Relaxed surfaces of Ag2ThZn2SiAs2O12 (C2/c)

Miller indices refer to the conventional cell with roughly a = 12.4 Å, b = 13.1 Å, c = 6.9 Å, beta = 115.5°. A slab's termination, or an adsorbate's site, needn't be the most stable one. Unless it was free, the lattice is the bulk crystal's, which may come from another functional.

A (10-1) slab (16 Ag, 16 As, 96 O, 8 Si, 8 Th and 16 Zn atoms), relaxed in r2SCAN with the first 78 atoms held:
160
Lattice="11.4359 0 0 0 13.55 0 0 0 30.2483" pbc="T T F"
O 9.586 0.145 12.206
O 3.868 6.63 12.206
O 6.815 2.13 12.446
Zn 8.834 2.131 12.4
O 10.825 2.827 12.365
O 5.107 3.948 12.365
O 1.097 4.645 12.446
Zn 3.116 4.644 12.4
As 3.138 8.125 12.447
As 8.856 12.2 12.447
O 2.71 2.321 12.573
O 8.428 4.454 12.573
O 1.577 7.968 13.095
O 7.295 12.357 13.095
O 7.767 9.018 13.36
O 2.049 11.307 13.36
Ag 0.177 0.513 13.48
Si 5.895 3.024 13.48
Si 0.177 3.751 13.48
Ag 5.895 6.262 13.48
Th 0.177 9.857 13.48
Th 5.895 10.468 13.48
O 4.023 9.018 13.599
O 9.741 11.307 13.599
O 10.213 7.968 13.865
O 4.495 12.357 13.865
O 9.079 2.321 14.387
O 3.362 4.454 14.387
O 4.975 2.13 14.514
O 10.693 4.645 14.514
As 8.652 8.125 14.512
As 2.934 12.2 14.512
Zn 2.956 2.131 14.56
O 0.965 2.827 14.595
O 6.683 3.948 14.595
Zn 8.674 4.644 14.56
O 2.204 0.145 14.754
O 7.922 6.63 14.754
Ag 6.072 0 15.124
Ag 0.354 6.775 15.124
O 4.222 6.92 15.494
O 9.94 13.405 15.494
As 9.21 1.35 15.736
As 3.492 5.425 15.736
O 1.451 8.905 15.734
Zn 3.47 8.906 15.688
O 5.461 9.602 15.654
O 11.179 10.723 15.654
O 7.169 11.42 15.734
Zn 9.188 11.419 15.688
O 8.782 9.096 15.861
O 3.064 11.229 15.861
O 7.649 1.193 16.383
O 1.931 5.582 16.383
O 2.403 2.243 16.649
O 8.121 4.532 16.649
Th 6.249 3.082 16.768
Th 0.531 3.693 16.768
Ag 6.249 7.288 16.768
Si 0.531 9.799 16.768
Si 6.249 10.526 16.768
Ag 0.531 13.037 16.768
O 10.095 2.243 16.888
O 4.377 4.532 16.888
O 4.849 1.193 17.153
O 10.567 5.582 17.153
O 3.716 9.096 17.675
O 9.433 11.229 17.675
As 3.288 1.35 17.801
As 9.006 5.425 17.801
Zn 9.028 8.906 17.849
O 11.047 8.905 17.802
Zn 3.31 11.419 17.849
O 5.329 11.42 17.802
O 7.037 9.602 17.883
O 1.319 10.723 17.883
O 8.276 6.92 18.043
O 2.558 13.405 18.043
O 10.113 2.602 8.249
O 4.355 4.32 8.257
O 7.205 1.95 8.81
O 1.46 4.929 8.883
As 8.916 1.72 9.036
O 9.219 0.057 9.065
As 3.131 5.194 9.052
O 3.504 6.837 9.11
O 4.625 9.647 9.082
O 10.451 10.87 9.089
Ag 6.359 13.466 9.056
Zn 2.896 8.772 9.244
O 6.703 11.366 9.214
Zn 8.694 11.616 9.231
O 0.938 8.948 9.308
Ag 11.399 7.041 9.977
O 1.46 1.949 10.145
Th 5.566 3.323 10.136
Si 11.331 9.958 10.093
Si 5.591 10.475 10.067
Th 11.366 3.602 10.229
O 7.198 4.847 10.154
Ag 11.342 13.058 10.331
O 4.191 1.446 10.415
O 9.909 5.413 10.439
Ag 5.572 7.351 10.353
O 9.187 2.47 10.538
O 3.475 4.402 10.534
As 2.66 1.354 11.195
As 8.379 5.461 11.222
O 10.408 9.079 11.185
O 3.062 9.197 11.176
O 6.435 9.515 11.155
O 0.76 10.879 11.183
O 8.691 11.182 11.151
O 4.751 11.425 11.181
Zn 8.445 9.007 11.407
Zn 2.748 11.335 11.403
O 7.877 7.045 11.462
O 2.209 13.308 11.452
Ag 5.631 0.092 11.875
Ag 0.795 6.867 18.374
O 9.985 0.27 18.786
Zn 9.417 2.232 18.841
Zn 3.678 4.56 18.846
O 4.217 6.533 18.796
As 9.483 12.236 19.026
O 7.454 2.304 19.063
O 3.363 2.422 19.073
O 11.427 2.74 19.094
O 5.666 4.104 19.065
O 9.171 4.407 19.097
O 1.675 4.65 19.068
As 3.766 8.129 19.053
O 8.674 9.245 19.71
O 2.951 11.177 19.714
O 2.235 8.221 19.834
O 7.953 12.187 19.809
Ag 0.854 0.576 19.896
Ag 6.52 6.283 19.917
Th 6.496 10.377 20.02
O 4.966 8.724 20.104
Th 0.86 10.098 20.112
O 10.664 11.622 20.094
Si 6.531 3.183 20.156
Si 0.835 3.7 20.181
Ag 6.463 0.266 20.271
O 5.488 2.173 20.94
Zn 3.53 1.997 21.004
O 11.159 4.591 21.034
Zn 9.168 4.841 21.017
O 2.921 0.062 21.138
O 1.801 2.872 21.167
O 7.411 4.095 21.16
Ag 0.067 6.692 21.192
O 8.643 6.832 21.183
As 8.946 8.495 21.212
As 3.294 11.969 21.196
O 10.657 8.725 21.438
O 4.966 11.704 21.365
O 7.749 9.377 21.999
O 2.071 11.095 21.991

A (11-1) slab (8 Ag, 8 As, 48 O, 4 Si, 4 Th and 8 Zn atoms), relaxed in r2SCAN with the first 36 atoms held:
80
Lattice="9.2459 0 0 -2.6114 9.3147 0 0 0 28.7047" pbc="T T F"
Zn 5.522 7.348 11.936
O 4.333 5.715 11.978
Ag 8.175 1.414 12.202
O 2.047 2.305 12.175
O -2.047 8.597 12.209
As -1.204 4.894 12.317
O 4.703 3.354 12.699
Zn 4.046 1.379 13.034
O 6.927 5.848 13.107
O 0.247 9.06 13.076
O -0.618 3.581 13.188
Si 4.087 4.761 13.299
Ag 1.389 6.9 13.457
Si -1.309 9.039 13.616
O 6.007 0.905 13.727
O 2.531 4.741 13.838
O 5.096 7.952 13.807
Zn 1.343 3.107 13.88
O 0.686 1.131 14.215
As 3.981 8.906 14.597
O 3.342 2.181 14.739
Ag 6.459 3.071 14.712
O 4.825 5.203 14.705
O -1.556 8.086 14.936
Zn 6.502 6.453 14.978
O 2.73 7.881 15.111
O 0.362 3.127 15.809
O 0.832 5.796 15.804
O 7.351 0.138 16.023
O 7.452 4.853 16.02
Th 3.165 5.852 16.282
As 3.649 2.122 16.376
Ag 0.424 8.022 16.416
Th 0.296 0.876 16.549
As -0.189 4.606 16.455
O 5.356 6.591 16.808
O 5.51 7.934 8.16
O -1.125 6.959 8.516
O 5.737 5.151 8.71
As 6.438 6.704 8.773
Ag 8.595 0.631 9.031
O 6.038 1.358 9.137
O 2.234 0.821 9.869
O 2.879 3.535 9.94
O 1.936 8.179 10.034
O 0.162 2.5 10.103
As 5.625 0.181 10.294
Th 5.212 3.509 10.304
As 1.771 2.338 10.513
O 6.651 6.943 10.468
Th -0.473 8.008 10.509
Ag 2.454 5.972 10.703
O 7.183 4.127 11.071
O 4.372 8.934 11.11
O 4.74 1.297 11.238
O 0.034 5.924 11.707
O 5.218 1.834 16.942
O 2.585 0.984 17.064
O 3.154 3.608 17.112
Zn 6.268 0.171 17.703
O -1.868 8.196 17.75
O 2.381 7.945 17.873
Ag 6.401 3.644 18.132
O 0.118 4.537 18.08
O 7.873 1.618 18.186
As 6.113 7.167 18.219
Zn 1.843 3.739 18.754
O 2.598 5.587 18.787
O 4.944 8.154 18.875
O 6.659 5.886 19.148
O 0.972 2.046 19.232
Si 2.07 7.1 19.295
Ag -0.458 9.155 19.51
O 0.454 6.992 19.637
Si 8.573 2.082 19.668
Zn -0.707 5.415 19.686
O 8.128 3.57 20.134
O 2.797 7.863 20.53
Zn 4.294 8.928 20.587
O 8.145 0.949 20.75
